Relaxed point defects in GaSb (F-43m)

Each is one defect in a periodic cell, named by the atoms that it adds and removes. Nearby atoms may have rearranged, and its site needn't be the most stable one. Unless it was free, the lattice is the bulk crystal's, which may come from another functional.

Cd in place of one Ga atom (CdGa26Sb27, charge -1), relaxed in r2SCAN:
54
Lattice="9.1972 0 -9.1972 0 9.1972 -9.1972 9.1972 9.1972 0" pbc="T T T"
Ga 12.269 12.268 -18.369
Ga 15.328 15.325 -18.367
Sb 13.796 13.794 -16.866
Sb 10.775 10.78 -16.818
Sb 16.81 16.82 -16.809
Ga 12.263 9.22 -15.327
Ga 9.219 12.263 -15.326
Ga 15.32 12.262 -15.318
Ga 12.264 15.316 -15.327
Ga 18.369 15.325 -15.323
Ga 15.317 18.369 -15.316
Sb 10.726 7.668 -13.806
Sb 7.658 10.736 -13.804
Sb 13.796 10.714 -13.795
Sb 10.721 13.79 -13.8
Sb 16.866 13.794 -13.794
Sb 13.795 16.857 -13.796
Ga 12.26 6.141 -12.257
Ga 9.195 9.2 -12.269
Ga 15.332 9.219 -12.26
Ga 6.138 12.267 -12.255
Ga 12.271 12.261 -12.273
Ga 18.371 12.266 -12.267
Ga 9.226 15.322 -12.264
Ga 15.329 15.319 -12.263
Ga 12.275 18.37 -12.272
Sb 16.815 10.783 -10.775
Sb 10.782 16.82 -10.78
Sb 10.731 4.591 -10.733
Sb 7.663 7.664 -10.731
Sb 13.808 7.667 -10.726
Sb 4.59 10.736 -10.734
Sb 10.733 10.734 -10.733
Sb 7.669 13.81 -10.725
Sb 13.795 13.795 -10.727
Cd 9.197 0.005 -9.197
Ga 9.197 6.121 -9.196
Ga 6.125 9.199 -9.197
Ga 12.271 9.199 -9.194
Ga 9.201 12.269 -9.193
Ga 15.32 12.268 -9.221
Ga 12.268 15.324 -9.221
Sb 7.659 4.59 -7.662
Sb 4.588 7.667 -7.665
Sb 10.731 7.663 -7.663
Sb 7.661 10.735 -7.661
Sb 13.804 10.735 -7.659
Sb 10.73 13.812 -7.662
Ga 3.063 3.068 -6.132
Ga 6.137 6.141 -6.133
Ga 9.199 9.198 -6.122
Sb 4.599 4.607 -4.597
Sb 7.669 7.666 -4.585
Sb 10.734 10.734 -4.589
